Relaxed structures from a DFT study of the midpoint of the slip by 1/3[1-100] on (0001) in a random hcp Ti0.5Zr0.5 alloy

They can include metastable forms and reference structures, such as a clean host or a free molecule. Learned potentials proposed many of the starting structures, and made any amorphous part.

The alloy (36 Ti and 36 Zr atoms), relaxed in r2SCAN with the slip held at 50% of its length:
72
Lattice="9.3192 -5.3804 0 0 10.7609 0 -0.7766 -0.4484 14.7156" pbc="T T T"
Zr 8.348 -2.196 1.183
Ti 7.026 0.493 1.313
Zr 2.318 3.169 1.334
Ti 6.912 5.846 1.271
Zr 3.96 0.345 1.44
Zr 5.54 3.096 1.358
Ti 8.663 3.117 1.368
Ti 3.892 5.906 1.397
Ti 5.378 -2.207 1.528
Zr 0.708 0.341 1.542
Zr 0.825 5.905 1.503
Ti 2.421 8.463 1.515
Ti 6.984 -1.182 3.698
Ti 8.435 1.356 3.736
Zr 7.183 4.053 3.716
Zr 5.365 6.661 3.749
Zr 8.342 -3.923 3.789
Ti 5.516 1.161 3.795
Zr 3.75 4.16 3.812
Ti 0.879 9.187 3.792
Ti 3.762 -1.328 3.852
Zr 2.5 1.392 3.907
Zr 0.67 3.98 3.874
Ti 2.379 6.873 3.903
Ti 0.818 5.869 6.117
Zr 5.418 -2.268 6.164
Zr 0.746 0.427 6.172
Ti 3.981 0.424 6.229
Zr 5.396 3.043 6.168
Zr 8.662 3.079 6.236
Ti 8.499 -2.286 6.285
Zr 7.075 0.344 6.306
Ti 2.312 3.265 6.323
Ti 3.785 5.875 6.274
Ti 2.341 8.602 6.27
Zr 6.877 5.789 6.445
Zr 2.354 1.342 8.583
Zr 0.624 4.059 8.647
Ti 8.539 -4.007 8.681
Ti 6.953 -1.588 8.674
Zr 3.992 -1.281 8.71
Ti 5.438 1.406 8.681
Ti 7.041 3.89 8.736
Zr 4.087 4.113 8.732
Zr 2.328 6.678 8.667
Ti 5.334 6.799 8.73
Ti 0.659 9.521 8.71
Zr 8.636 1.423 8.775
Zr 6.955 0.309 11.047
Ti 5.477 -2.37 11.147
Ti 8.446 -2.275 11.089
Zr 0.709 0.502 11.149
Zr 2.371 3.255 11.126
Zr 6.885 5.779 11.063
Zr 2.246 8.497 11.121
Zr 3.95 0.529 11.167
Ti 5.609 3.098 11.182
Ti 8.485 3.205 11.173
Ti 0.791 5.851 11.181
Ti 3.929 5.904 11.227
Ti 6.975 -1.463 13.38
Ti 8.393 -4.011 13.467
Ti 5.448 1.499 13.523
Zr 0.67 3.989 13.494
Ti 4.074 4.063 13.486
Zr 4.076 -1.408 13.628
Zr 2.349 1.396 13.598
Zr 8.426 1.37 13.554
Ti 6.959 4.096 13.573
Ti 5.509 6.684 13.577
Zr 2.396 6.628 13.657
Zr 0.713 9.381 13.67

The alloy (36 Ti and 36 Zr atoms), relaxed in r2SCAN with the slip held at 50% of its length:
72
Lattice="9.3192 -5.3804 0 0 10.7609 0 0 -0.8967 14.7192" pbc="T T T"
Ti 7.734 -4.523 1.102
Zr 6.253 3.632 1.145
Ti 4.777 6.313 1.132
Ti 9.151 3.609 1.156
Zr 3.205 3.761 1.242
Ti 3.278 -1.874 1.3
Ti 6.222 -1.926 1.305
Zr 9.181 -1.842 1.318
Ti 7.742 0.814 1.32
Zr 1.492 0.89 1.288
Zr 4.796 0.771 1.4
Zr 1.48 6.512 1.43
Zr 6.116 6.332 3.633
Zr 9.144 -4.408 3.727
Zr 7.901 3.454 3.683
Ti 1.632 8.853 3.693
Ti 4.58 -1.747 3.753
Ti 7.711 -1.678 3.809
Ti 6.265 0.783 3.883
Zr 1.501 3.619 3.915
Zr 4.61 3.649 3.851
Ti 0.008 6.224 3.887
Ti 3.067 6.418 3.93
Zr 3.229 0.891 3.969
Zr 6.157 -2.73 6.157
Ti 4.78 -0.069 6.225
Zr 1.481 0.002 6.177
Zr 6.18 2.578 6.232
Ti 1.61 5.412 6.173
Ti 4.578 5.428 6.209
Zr 0.135 8.014 6.211
Ti 3.126 8.219 6.159
Ti 9.268 -2.738 6.263
Zr 7.856 -0.113 6.33
Ti 3.095 2.82 6.307
Zr 7.645 5.341 6.33
Zr 3.14 0.903 8.577
Zr 3.111 6.253 8.615
Ti 9.278 -4.452 8.676
Ti 7.737 -2.024 8.7
Zr 4.763 -1.743 8.709
Ti 6.235 0.94 8.711
Ti 7.831 3.497 8.695
Zr 1.39 3.58 8.658
Zr 4.829 3.663 8.741
Ti 6.146 6.323 8.69
Ti 1.456 9.06 8.682
Zr 0.065 6.356 8.802
Zr 7.674 5.344 11.039
Ti 6.274 -2.817 11.146
Ti 9.208 -2.696 11.149
Zr 7.709 -0.169 11.09
Zr 1.496 0.058 11.117
Zr 3.104 2.806 11.133
Ti 9.279 2.767 11.108
Ti 4.724 5.473 11.137
Zr 2.998 8.032 11.059
Zr 4.72 0.119 11.156
Ti 6.403 2.623 11.15
Ti 1.583 5.365 11.153
Ti 4.854 3.649 13.422
Ti 9.177 -4.459 13.525
Zr 9.204 0.923 13.54
Ti 7.787 3.673 13.507
Zr 4.768 -1.86 13.559
Ti 7.663 -1.855 13.618
Zr 3.166 0.948 13.643
Ti 6.264 0.951 13.605
Zr 1.409 3.564 13.587
Zr 3.205 6.141 13.585
Ti 6.291 6.261 13.576
Zr 1.52 8.909 13.665

The alloy (36 Ti and 36 Zr atoms), relaxed in r2SCAN with the slip held at 50% of its length:
72
Lattice="9.3192 -5.3804 0 0 10.7609 0 0.7766 -0.4484 14.6903" pbc="T T T"
Ti 9.212 3.557 1.243
Ti 7.768 6.23 1.227
Ti 6.185 -1.826 1.255
Zr 9.156 -1.808 1.261
Zr 4.74 0.784 1.321
Ti 7.751 0.858 1.269
Zr 6.274 3.61 1.266
Zr 3.156 3.698 1.315
Ti 4.723 6.306 1.261
Zr 1.564 6.441 1.333
Ti 3.273 -1.877 1.352
Zr 1.508 0.924 1.356
Ti 9.257 1.838 3.546
Ti 1.604 9.625 3.468
Zr 6.152 -3.519 3.64
Ti 7.564 -0.824 3.579
Ti 6.318 1.673 3.626
Ti 4.596 -0.981 3.741
Zr 7.942 4.503 3.747
Zr 9.264 -3.504 3.842
Zr 1.384 4.59 3.841
Ti 3.068 7.237 3.771
Zr 3.301 1.832 3.888
Zr 4.636 4.541 3.869
Ti 5.406 0.454 6.043
Zr 0.87 8.391 6.036
Zr 2.204 0.359 6.079
Zr 6.86 3.051 6.112
Zr 7.005 -2.209 6.151
Ti 2.467 5.82 6.21
Ti 3.866 -2.192 6.298
Zr 8.63 0.309 6.347
Ti 5.405 5.875 6.271
Ti 0.875 3.125 6.365
Ti 3.87 3.358 6.432
Zr 8.454 5.824 6.524
Zr 3.866 1.3 8.507
Ti 2.153 -1.22 8.605
Zr 5.589 -1.227 8.637
Ti 6.932 1.43 8.6
Zr 3.918 6.613 8.637
Ti 6.849 -3.93 8.722
Ti 8.526 -1.667 8.685
Ti 0.829 1.401 8.708
Ti 8.601 3.827 8.668
Zr 2.112 4.072 8.731
Zr 5.689 4.133 8.741
Zr 0.919 6.861 8.718
Zr 8.482 0.288 10.961
Zr 8.448 5.772 10.984
Zr 3.772 8.511 10.987
Zr 2.279 0.514 11.129
Zr 5.511 0.568 11.097
Zr 3.927 3.253 11.078
Ti 0.735 8.605 11.105
Ti 7.026 -2.384 11.151
Ti 0.632 3.104 11.178
Ti 7.188 3.072 11.157
Ti 2.34 5.846 11.152
Ti 5.514 5.897 11.18
Ti 9.94 -4.052 13.529
Zr 5.5 -1.416 13.492
Ti 8.42 -1.358 13.511
Ti 7.054 1.402 13.541
Zr 9.964 1.355 13.45
Zr 2.244 4.013 13.508
Ti 5.619 4.072 13.472
Ti 8.557 4.121 13.527
Zr 4.004 6.634 13.536
Ti 7.096 -4.076 13.595
Zr 3.926 1.418 13.577
Zr 2.303 9.352 13.627

The alloy (36 Ti and 36 Zr atoms), relaxed in r2SCAN with the slip held at 50% of its length:
72
Lattice="9.3192 -5.3804 0 0 10.7609 0 -0.7766 0.4484 14.7074" pbc="T T T"
Zr 9.178 -1.804 1.239
Ti 7.757 0.9 1.228
Zr 3.159 3.759 1.169
Ti 4.77 6.317 1.182
Ti 7.732 6.257 1.173
Ti 6.178 -1.851 1.321
Ti 3.214 -1.807 1.269
Zr 4.802 0.784 1.256
Zr 6.245 3.565 1.295
Ti -0.018 8.928 1.293
Zr 1.462 0.84 1.363
Zr 1.51 6.39 1.383
Ti 7.701 -0.759 3.63
Ti 3.232 7.306 3.602
Ti 1.639 9.587 3.617
Ti 4.593 -0.854 3.713
Ti 6.283 1.643 3.742
Zr 3.286 1.844 3.698
Zr 7.905 4.492 3.707
Ti -0.123 7.2 3.679
Zr 6.161 7.166 3.689
Zr -0.174 1.85 3.782
Zr 1.415 4.419 3.825
Zr 4.528 4.638 3.779
Ti 1.708 6.389 5.848
Ti 3.143 8.901 5.925
Zr 1.635 0.797 5.98
Zr 6.182 -1.725 6.147
Ti 4.694 0.984 6.125
Zr 7.915 0.811 6.157
Ti -0.105 3.481 6.233
Zr 6.156 3.519 6.157
Ti 2.995 3.601 6.154
Ti 4.503 6.397 6.157
Zr 0.14 8.906 6.198
Zr 7.627 6.245 6.377
Zr 2.374 7.567 8.48
Zr 3.962 -0.463 8.57
Zr 2.325 2.258 8.553
Zr 0.613 4.946 8.616
Zr 4.053 4.922 8.629
Ti 5.486 -3.151 8.662
Ti 8.449 -3.097 8.749
Ti 6.948 -0.618 8.732
Ti 0.675 -0.371 8.7
Ti 5.496 2.2 8.656
Ti 7.061 4.974 8.834
Zr 8.54 2.426 8.864
Ti 0.828 6.726 11.05
Zr 2.239 9.357 11.005
Ti 5.47 -1.485 11.067
Ti 8.423 -1.359 11.099
Zr 6.925 1.16 11.089
Zr 0.711 1.443 11.07
Zr 3.919 1.419 11.065
Ti 5.609 3.979 11.106
Zr 2.392 4.165 11.106
Ti 3.965 6.772 11.065
Ti 8.476 4.167 11.16
Zr 6.896 6.701 11.156
Ti 4.136 4.995 13.449
Ti 8.456 -3.14 13.55
Ti 6.868 -0.55 13.542
Zr 3.999 -0.53 13.487
Zr 8.493 2.281 13.498
Ti 5.458 2.367 13.515
Zr 0.624 4.959 13.478
Zr 2.419 7.473 13.513
Ti 5.498 -3.138 13.59
Zr 2.329 2.263 13.583
Ti 6.988 4.936 13.594
Zr 0.719 10.309 13.597

The alloy (36 Ti and 36 Zr atoms), relaxed in r2SCAN with the slip held at 50% of its length:
72
Lattice="9.3192 -5.3804 0 0 10.7609 0 0 0.8967 14.7032" pbc="T T T"
Zr 3.147 3.677 1.147
Ti 7.743 6.224 1.122
Zr 9.148 -1.791 1.209
Zr 4.753 0.8 1.249
Ti 7.742 0.866 1.239
Ti 4.693 6.356 1.213
Ti 6.196 -1.817 1.275
Zr 1.498 0.857 1.338
Zr 6.297 3.575 1.264
Ti 9.317 3.598 1.271
Ti 3.193 8.91 1.313
Zr 1.583 6.403 1.362
Ti 7.698 -0.786 3.627
Ti 9.242 1.79 3.648
Zr 6.14 7.165 3.616
Ti 1.659 9.661 3.643
Zr 9.158 -3.519 3.705
Ti 4.584 -0.919 3.693
Ti 6.289 1.651 3.662
Zr 3.256 1.843 3.745
Zr 7.918 4.468 3.673
Zr 4.555 4.627 3.744
Zr 1.454 4.48 3.753
Ti 3.133 7.311 3.773
Zr 1.519 0.85 6.044
Ti 4.782 0.831 6.039
Zr 6.231 -1.828 6.093
Zr 7.854 0.785 6.14
Zr 6.158 3.448 6.083
Ti 1.632 6.315 6.068
Ti 3.122 9.047 6.126
Ti 9.308 -1.783 6.202
Ti 3.042 3.736 6.167
Ti 4.548 6.401 6.198
Zr 0.12 8.904 6.151
Zr 7.595 6.218 6.255
Zr 3.194 1.797 8.338
Ti 9.239 -3.604 8.444
Ti 6.258 1.783 8.466
Zr 4.76 -0.839 8.56
Zr 1.47 4.42 8.576
Zr 4.782 4.54 8.604
Zr 0.026 7.174 8.637
Zr 3.068 7.241 8.619
Ti 6.185 7.212 8.62
Ti 1.451 9.969 8.575
Ti 7.78 -1.061 8.655
Ti 7.768 4.482 8.658
Zr 3.001 -0.968 11.029
Zr 4.703 1.827 10.963
Zr 1.483 1.891 10.994
Ti 9.26 4.444 11.014
Zr 7.753 -3.606 11.056
Ti 6.282 -1.031 11.119
Zr 7.698 1.719 11.105
Ti 1.417 7.162 11.141
Ti 9.148 -0.917 11.156
Ti 6.305 4.498 11.168
Zr 3.262 4.713 11.236
Ti 4.862 7.172 11.161
Ti 9.244 -2.692 13.497
Zr 4.757 -0.094 13.472
Ti 7.623 -0.056 13.504
Zr 1.478 -0.02 13.526
Zr 3.127 2.657 13.483
Ti 6.195 2.813 13.48
Zr 9.236 2.752 13.529
Zr 1.363 5.385 13.457
Ti 7.806 5.397 13.496
Ti 4.953 5.494 13.532
Zr 3.214 7.889 13.468
Ti 6.313 -2.679 13.578

The alloy (36 Ti and 36 Zr atoms), relaxed in r2SCAN with the slip held at 50% of its length:
72
Lattice="9.3192 -5.3804 0 0 10.7609 0 0.7766 0.4484 14.7011" pbc="T T T"
Zr 9.154 -1.79 1.147
Zr 3.125 3.691 1.111
Ti 7.746 6.199 1.112
Ti 4.705 6.344 1.131
Zr 4.76 0.814 1.223
Ti 7.749 0.877 1.208
Ti 9.283 3.581 1.235
Ti 6.208 -1.8 1.319
Zr 6.266 3.559 1.253
Ti 3.216 8.911 1.308
Zr 1.51 0.846 1.39
Zr 1.589 6.428 1.36
Ti 7.748 -0.761 3.637
Ti 9.188 1.802 3.626
Zr 6.156 7.113 3.608
Ti 1.658 9.632 3.635
Zr 9.124 -3.504 3.708
Ti 4.557 -0.872 3.684
Ti 6.295 1.615 3.676
Zr 1.448 4.415 3.727
Zr 7.922 4.504 3.665
Zr 4.507 4.622 3.682
Ti 3.193 7.355 3.743
Zr 3.289 1.851 3.757
Ti 1.583 6.295 5.912
Zr 6.167 -1.814 6.026
Zr 1.514 0.874 6.03
Zr 6.156 3.479 6.036
Ti 4.767 0.859 6.074
Zr 9.478 3.518 6.096
Ti 4.582 6.304 6.099
Ti 3.129 9.096 6.107
Ti 9.266 -1.841 6.178
Zr 7.846 0.799 6.205
Ti 3.078 3.719 6.182
Zr 7.664 6.256 6.366
Zr 3.139 1.763 8.439
Zr 3.088 7.089 8.414
Zr 1.358 4.503 8.512
Ti 9.356 -3.528 8.637
Ti 7.745 -1.187 8.612
Zr 4.81 -0.813 8.597
Ti 6.198 1.854 8.557
Zr 9.441 1.908 8.647
Ti 7.82 4.292 8.605
Zr 4.896 4.56 8.641
Ti 6.053 7.28 8.6
Ti 1.398 10.016 8.586
Zr 7.78 0.774 10.927
Zr 3.1 3.674 10.908
Zr 7.616 6.209 10.883
Ti 1.613 6.271 10.94
Ti 4.606 6.401 10.917
Zr 2.995 8.922 10.854
Ti 6.286 -1.902 11.05
Zr 4.727 1.006 11.01
Ti 6.427 3.501 11
Ti 9.295 3.674 11.026
Ti 9.239 -1.819 11.095
Zr 1.49 0.956 11.075
Zr 2.18 4.949 13.4
Ti 5.681 5.02 13.432
Zr 5.536 -0.544 13.529
Zr 9.984 2.231 13.465
Zr 3.855 2.288 13.508
Ti 6.995 2.332 13.477
Ti 8.537 4.932 13.517
Zr 4.029 7.499 13.458
Ti 10.035 -3.234 13.58
Ti 7.131 -3.085 13.617
Zr 2.294 -0.486 13.621
Ti 8.37 -0.438 13.575

The alloy (36 Ti and 36 Zr atoms), relaxed in r2SCAN with the slip held at 50% of its length:
72
Lattice="9.3192 -5.3804 0 0 10.7609 0 -0.7766 -0.4484 14.706" pbc="T T T"
Ti 0.774 0.469 1.214
Zr 8.378 -2.382 1.317
Zr 2.322 3.193 1.324
Zr 0.794 5.995 1.26
Ti 2.462 8.754 1.281
Zr 6.907 0.388 1.375
Ti 5.374 -2.208 1.486
Ti 3.966 0.392 1.52
Ti 5.43 3.02 1.469
Zr 8.446 3.148 1.523
Ti 6.978 5.697 1.451
Zr 4.038 5.888 1.467
Zr 2.267 6.839 3.723
Zr 0.894 9.476 3.696
Zr 8.458 -4.155 3.827
Ti 4.038 -1.395 3.798
Ti 6.904 -1.306 3.828
Zr 2.35 1.315 3.76
Ti 6.773 4.096 3.824
Ti 5.559 6.851 3.796
Ti 8.455 1.194 3.857
Ti 5.58 1.349 3.857
Zr 3.946 3.909 3.867
Zr 0.756 4.08 3.853
Zr 8.41 3.137 6.114
Ti 8.492 -2.169 6.185
Ti 7.017 0.4 6.176
Ti 3.91 0.486 6.177
Ti 6.865 5.747 6.223
Zr 3.933 5.838 6.179
Zr 2.404 8.553 6.238
Zr 0.822 0.511 6.348
Ti 2.321 3.011 6.309
Ti 5.439 3.07 6.25
Zr 5.564 -2.217 6.377
Zr 0.795 5.802 6.502
Zr 8.378 -3.971 8.642
Ti 3.819 -1.265 8.648
Zr 5.396 1.261 8.574
Ti 0.81 3.731 8.649
Ti 8.408 1.487 8.655
Zr 3.707 4.061 8.666
Ti 5.373 6.604 8.721
Zr 0.768 9.282 8.695
Zr 7.228 -1.201 8.765
Ti 2.371 1.308 8.77
Zr 6.979 4.09 8.768
Ti 2.579 6.833 8.754
Zr 0.768 5.758 10.844
Zr 5.333 -2.382 11.055
Ti 8.698 -2.389 11.128
Ti 0.614 0.435 11.093
Ti 2.264 3.137 11.116
Zr 5.322 3.149 11.145
Ti 3.971 5.77 11.147
Zr 3.961 0.399 11.211
Zr 7.075 0.685 11.22
Ti 8.672 3.19 11.216
Ti 6.976 5.965 11.224
Zr 2.319 8.655 11.195
Zr 6.968 -1.41 13.374
Ti 8.515 -4.097 13.469
Zr 2.256 1.253 13.53
Zr 0.684 4.065 13.478
Zr 7.055 4.054 13.55
Zr 2.357 6.778 13.509
Ti -0.703 6.858 13.511
Ti 5.475 6.724 13.649
Ti 0.758 9.464 13.566
Ti 5.405 1.375 13.692
Zr 3.869 4.004 13.659
Ti 3.926 -1.36 13.771

The alloy (36 Ti and 36 Zr atoms), relaxed in r2SCAN with the slip held at 50% of its length:
72
Lattice="9.3192 -5.3804 0 0 10.7609 0 0 -0.8967 14.7231" pbc="T T T"
Ti 1.58 0.823 1.137
Ti 7.641 -4.451 1.188
Ti 3.16 -1.602 1.247
Ti 4.711 0.847 1.191
Zr 0.038 9.075 1.201
Ti 6.13 -1.802 1.349
Zr 3.137 3.476 1.335
Ti 6.236 3.587 1.259
Zr 4.737 6.361 1.259
Zr 9.26 -1.95 1.379
Zr 7.72 0.933 1.383
Zr 1.517 6.296 1.359
Zr 9.216 -4.469 3.713
Zr 3.202 0.8 3.669
Zr 4.824 3.509 3.743
Ti 6.264 6.411 3.737
Zr 1.457 8.936 3.741
Ti 4.826 -1.743 3.799
Ti 7.705 -1.736 3.843
Ti 7.651 3.576 3.813
Zr 3.088 6.294 3.833
Ti 9.212 0.844 3.923
Ti 6.33 0.828 3.966
Zr 1.524 3.622 3.981
Ti 7.689 5.349 6.099
Ti 9.263 -2.664 6.222
Ti 7.826 -0.069 6.192
Ti 4.659 0.017 6.154
Ti 6.185 2.638 6.204
Zr 9.165 2.672 6.181
Zr 4.719 5.306 6.186
Zr 3.203 8.123 6.193
Zr 6.311 -2.659 6.298
Zr 1.558 0.106 6.255
Ti 3.17 2.576 6.254
Zr 1.541 5.391 6.544
Ti 4.612 -1.739 8.648
Zr 6.181 0.811 8.567
Ti 1.579 3.288 8.647
Zr 9.177 -4.431 8.669
Zr 7.99 -1.668 8.739
Ti 3.128 0.849 8.679
Ti 9.189 1.037 8.727
Zr 4.465 3.588 8.682
Zr 7.728 3.669 8.711
Ti 6.167 6.182 8.684
Ti 3.35 6.39 8.736
Zr 1.57 8.863 8.691
Zr 1.594 5.317 10.871
Zr 6.196 -2.765 11.036
Ti 1.404 0.013 11.086
Zr 4.678 -0.018 11.15
Ti 2.99 2.652 11.08
Zr 6.159 2.686 11.092
Ti 4.749 5.395 11.109
Zr 7.853 0.127 11.244
Ti 0.078 2.576 11.199
Ti 7.758 5.477 11.176
Ti 0.079 8.138 11.19
Zr 3.114 8.157 11.17
Ti 1.59 -1.723 13.547
Ti 0.006 0.786 13.545
Zr 3.031 0.812 13.502
Zr 1.48 3.604 13.549
Zr 7.753 3.61 13.533
Ti 6.243 -4.419 13.553
Zr 7.703 -1.871 13.623
Zr 4.65 3.561 13.556
Zr 3.08 6.35 13.565
Ti 0.063 6.366 13.555
Ti 4.744 -1.821 13.691
Ti 6.223 0.931 13.677

The alloy (36 Ti and 36 Zr atoms), relaxed in r2SCAN with the slip held at 50% of its length:
72
Lattice="9.3192 -5.3804 0 0 10.7609 0 0.7766 -0.4484 14.7144" pbc="T T T"
Ti 3.163 -1.55 1.186
Ti 1.492 0.866 1.241
Zr 7.695 0.93 1.165
Ti 7.753 -4.469 1.288
Ti 6.119 -1.813 1.312
Ti 4.715 0.851 1.277
Ti 6.185 3.506 1.337
Zr 3.124 3.59 1.325
Zr 9.381 3.625 1.32
Zr 1.487 6.304 1.311
Zr 4.821 6.289 1.278
Zr 9.254 -1.916 1.359
Ti 6.31 -3.495 3.621
Ti 4.782 -0.9 3.593
Ti 7.679 -0.819 3.637
Zr 3.174 7.274 3.586
Zr 1.644 -0.894 3.681
Zr 3.195 1.718 3.743
Ti 9.124 1.713 3.652
Ti 6.281 1.758 3.662
Ti 7.7 4.469 3.714
Zr 9.233 -3.659 3.815
Zr 4.749 4.419 3.806
Zr 1.43 4.526 3.923
Zr 3.934 -2.184 6.097
Ti 8.493 0.442 6.065
Ti 5.389 0.506 6.093
Ti 6.899 3.135 6.106
Zr 0.64 8.392 6.09
Ti 8.478 5.724 6.246
Zr 5.574 5.903 6.17
Zr 7.151 -2.229 6.341
Zr 2.328 0.529 6.347
Ti 3.832 3.025 6.349
Ti 0.856 3.221 6.374
Zr 2.397 5.705 6.623
Ti 5.352 -1.264 8.547
Zr 6.935 1.265 8.49
Zr 5.235 4.083 8.634
Zr 8.793 -1.17 8.738
Ti 3.926 1.301 8.711
Zr 0.598 1.398 8.712
Ti 2.361 3.702 8.747
Zr 8.53 4.073 8.669
Ti 6.965 6.58 8.702
Ti 0.638 6.862 8.67
Ti 4.163 6.871 8.682
Zr 2.318 9.277 8.66
Zr 2.386 5.803 10.844
Zr 6.943 -2.333 10.983
Zr 6.959 3.16 11.044
Zr 3.877 -2.145 11.145
Zr 5.456 0.433 11.124
Ti 2.217 0.47 11.086
Ti 3.802 3.06 11.118
Ti 5.49 5.827 11.073
Ti 8.532 -4.884 11.234
Zr 8.635 0.6 11.227
Ti 0.829 3.002 11.199
Ti 0.844 8.619 11.176
Ti 7.015 -4.008 13.526
Zr 8.471 -1.476 13.521
Ti 0.789 1.24 13.541
Zr 5.456 4.037 13.513
Zr 2.242 4.08 13.5
Zr 3.91 6.798 13.537
Ti 0.904 6.861 13.481
Ti 2.308 -1.266 13.555
Ti 5.537 -1.327 13.63
Zr 3.807 1.241 13.569
Ti 6.906 1.403 13.598
Zr 8.541 3.984 13.593

The alloy (36 Ti and 36 Zr atoms), relaxed in r2SCAN with the slip held at 50% of its length:
72
Lattice="9.3192 -5.3804 0 0 10.7609 0 -0.7766 0.4484 14.7202" pbc="T T T"
Ti 3.185 -1.576 1.234
Ti 1.492 0.856 1.216
Zr 7.733 0.908 1.203
Ti 6.184 3.529 1.245
Zr 3.116 3.564 1.227
Ti 7.73 6.272 1.213
Zr 9.231 -1.902 1.318
Ti 6.153 -1.8 1.276
Ti 4.727 0.834 1.263
Zr 1.524 6.346 1.273
Zr 4.776 6.34 1.282
Zr 0.016 8.986 1.351
Ti 6.313 -3.517 3.637
Ti 4.792 -0.935 3.646
Ti 7.59 4.521 3.624
Zr 1.651 -0.862 3.73
Ti 7.682 -0.831 3.705
Zr 3.164 1.755 3.7
Ti 6.342 1.792 3.661
Zr 4.703 4.412 3.721
Zr 3.103 7.282 3.726
Zr -0.095 1.695 3.759
Ti -0.113 7.059 3.754
Zr 1.53 4.5 3.856
Ti 4.82 0.889 5.913
Ti 7.729 0.867 6.035
Ti 6.187 3.42 5.971
Ti 7.677 6.141 5.976
Zr -0.18 8.969 6.012
Zr 6.325 -1.874 6.1
Ti -0.08 3.691 6.138
Ti 3.133 3.548 6.247
Zr 4.764 6.176 6.173
Zr 3.18 -1.725 6.271
Zr 1.627 1.091 6.309
Zr 1.47 6.356 6.386
Zr 5.358 2.204 8.434
Zr 8.446 -3.145 8.617
Ti 3.905 -0.439 8.643
Zr 7.183 -0.336 8.628
Ti 8.526 2.304 8.583
Zr 6.966 4.944 8.576
Ti 0.764 4.663 8.684
Ti 5.361 7.541 8.736
Zr 0.844 10.26 8.657
Zr 3.675 5.002 8.757
Ti 2.554 7.786 8.837
Ti 2.233 2.198 8.891
Zr 0.816 6.652 10.884
Zr 5.42 -1.436 11.005
Zr 5.445 4.036 11.04
Ti 6.975 -3.988 11.146
Ti 8.596 -1.479 11.097
Ti 0.583 1.333 11.126
Zr 3.946 1.342 11.094
Zr 7.082 1.474 11.121
Ti 2.196 3.982 11.098
Ti 8.632 4.096 11.105
Ti 3.974 6.772 11.109
Zr 2.306 -1.174 11.196
Ti 8.52 -3.206 13.513
Ti 5.485 -3.109 13.542
Zr 6.946 -0.536 13.504
Zr 0.676 4.943 13.493
Zr 7.024 4.897 13.53
Zr 3.899 4.953 13.491
Ti -0.703 7.754 13.483
Ti 0.714 -0.404 13.591
Zr 2.282 2.1 13.555
Ti 5.376 2.265 13.595
Zr 2.364 7.713 13.55
Ti 3.983 -0.422 13.651

The alloy (36 Ti and 36 Zr atoms), relaxed in r2SCAN with the slip held at 50% of its length:
72
Lattice="9.3192 -5.3804 0 0 10.7609 0 0 0.8967 14.7262" pbc="T T T"
Ti 3.204 -1.57 1.203
Ti 1.493 0.849 1.202
Zr 7.711 0.914 1.175
Zr 3.109 3.598 1.216
Zr 1.505 6.335 1.228
Zr 9.253 -1.883 1.283
Ti 6.152 -1.81 1.258
Ti 4.744 0.829 1.253
Ti 6.149 3.483 1.286
Zr 4.801 6.324 1.262
Ti 7.717 6.311 1.258
Zr 0.029 8.975 1.35
Ti 4.823 -0.897 3.626
Zr 3.159 1.74 3.643
Ti 7.565 4.551 3.641
Zr 3.098 7.27 3.63
Zr 9.217 -3.682 3.746
Ti 7.698 -0.865 3.674
Ti 9.222 1.671 3.697
Ti 6.328 1.787 3.691
Zr 4.713 4.397 3.726
Ti 6.299 7.273 3.659
Zr 1.645 9.9 3.66
Zr 1.531 4.49 3.812
Ti 7.759 0.842 5.992
Ti 4.713 0.928 6.007
Zr 9.172 3.583 5.967
Ti 9.275 -1.754 6.139
Ti 6.186 3.472 6.094
Zr 4.765 6.234 6.128
Ti 7.679 6.249 6.12
Zr 3.201 9.043 6.136
Zr 6.3 -1.772 6.19
Ti 3.118 3.478 6.226
Zr 1.539 0.975 6.265
Zr 1.583 6.271 6.344
Zr 6.165 1.722 8.417
Ti 9.131 1.855 8.374
Ti 4.595 -0.82 8.504
Ti 3.138 1.692 8.529
Zr 7.678 4.508 8.523
Zr 7.951 -0.771 8.593
Ti 1.603 4.302 8.622
Zr 4.535 4.481 8.598
Ti 3.39 7.282 8.566
Zr 1.514 9.665 8.612
Zr 9.232 -3.538 8.713
Ti 6.201 7.222 8.677
Zr 1.578 7.042 10.807
Zr 6.124 -1.019 11.015
Zr 7.881 1.907 11.044
Ti 4.618 7.154 11.038
Zr 3.051 -0.776 11.105
Zr 4.687 1.831 11.068
Ti 0.07 4.309 11.094
Ti 3 4.379 11.09
Zr 6.313 4.592 11.141
Ti 1.444 1.843 11.216
Ti 0.062 10.023 11.219
Ti 7.826 -3.531 11.277
Zr 1.454 5.39 13.433
Ti 0.053 8.19 13.426
Ti 6.236 -2.677 13.502
Zr 7.707 -0.102 13.463
Zr 4.671 5.412 13.46
Zr 3.131 8.188 13.498
Ti 1.536 0.029 13.575
Ti 4.722 0.028 13.605
Ti 0.009 2.623 13.556
Zr 3.083 2.574 13.555
Ti 6.153 2.693 13.563
Zr 7.811 5.36 13.646
